Relaxed point defects in HfGeSe3 (Pnma)

Each is one defect in a periodic cell, named by the atoms that it adds and removes. Nearby atoms may have rearranged, and its site needn't be the most stable one. Unless it was free, the lattice is the bulk crystal's, which may come from another functional.

One Ge vacancy (Ge11Hf12Se36), relaxed in r2SCAN+rVV10:
59
Lattice="9.7142 3.7444 0 9.7142 14.9775 0 0 0 14.2918" pbc="T T T"
Se 6.564 4.656 0.205
Se 6.563 8.396 0.185
Se 16.282 15.883 0.19
Hf 1.529 0.912 0.699
Hf 11.256 8.406 0.682
Hf 11.262 12.153 0.71
Se 9.593 6.542 1.619
Se 9.593 10.269 1.608
Se 9.59 14.018 1.625
Ge 4.216 2.782 2.185
Ge 13.932 10.291 2.198
Ge 13.912 14.029 2.244
Se 12.432 8.409 3.051
Se 12.406 12.145 3.091
Se 12.4 15.912 3.082
Se 7.466 4.698 4.037
Se 7.481 8.48 4.031
Se 17.212 15.971 4.066
Ge 8.977 6.591 4.883
Ge 9.015 10.342 4.877
Ge 18.725 17.835 4.931
Se 4.686 2.822 5.482
Se 4.681 6.594 5.531
Se 14.319 14.123 5.661
Hf 6.386 4.755 6.419
Hf 6.295 8.498 6.409
Hf 16.082 15.932 6.466
Se 11.458 8.516 6.755
Se 11.393 12.329 7.077
Se 8.012 6.616 7.287
Se 8.044 10.328 7.29
Se 17.744 17.846 7.312
Se 1.531 1.13 7.481
Hf 3.495 2.921 7.752
Hf 13.012 10.354 7.853
Hf 13.087 14.039 8.16
Se 5.006 4.735 8.773
Se 14.788 12.137 8.777
Se 14.767 16.034 8.798
Ge 10.231 8.423 8.953
Ge 10.488 12.258 9.519
Se 1.592 2.33 9.568
Se 11.821 10.108 10.149
Se 12.082 13.894 10.459
Se 7.082 2.793 11.237
Se 7.075 6.523 11.233
Se 7.075 10.276 11.22
Ge 5.572 4.659 12.121
Ge 5.555 8.404 12.09
Ge 15.285 15.892 12.101
Se 9.912 4.651 12.691
Se 9.912 8.385 12.667
Se 9.904 12.139 12.707
Hf 8.245 6.521 13.597
Hf 8.237 10.263 13.59
Hf 17.961 17.765 13.602
Se 3.214 2.78 14.099
Se 12.937 10.285 14.106
Se 12.948 14.022 14.143
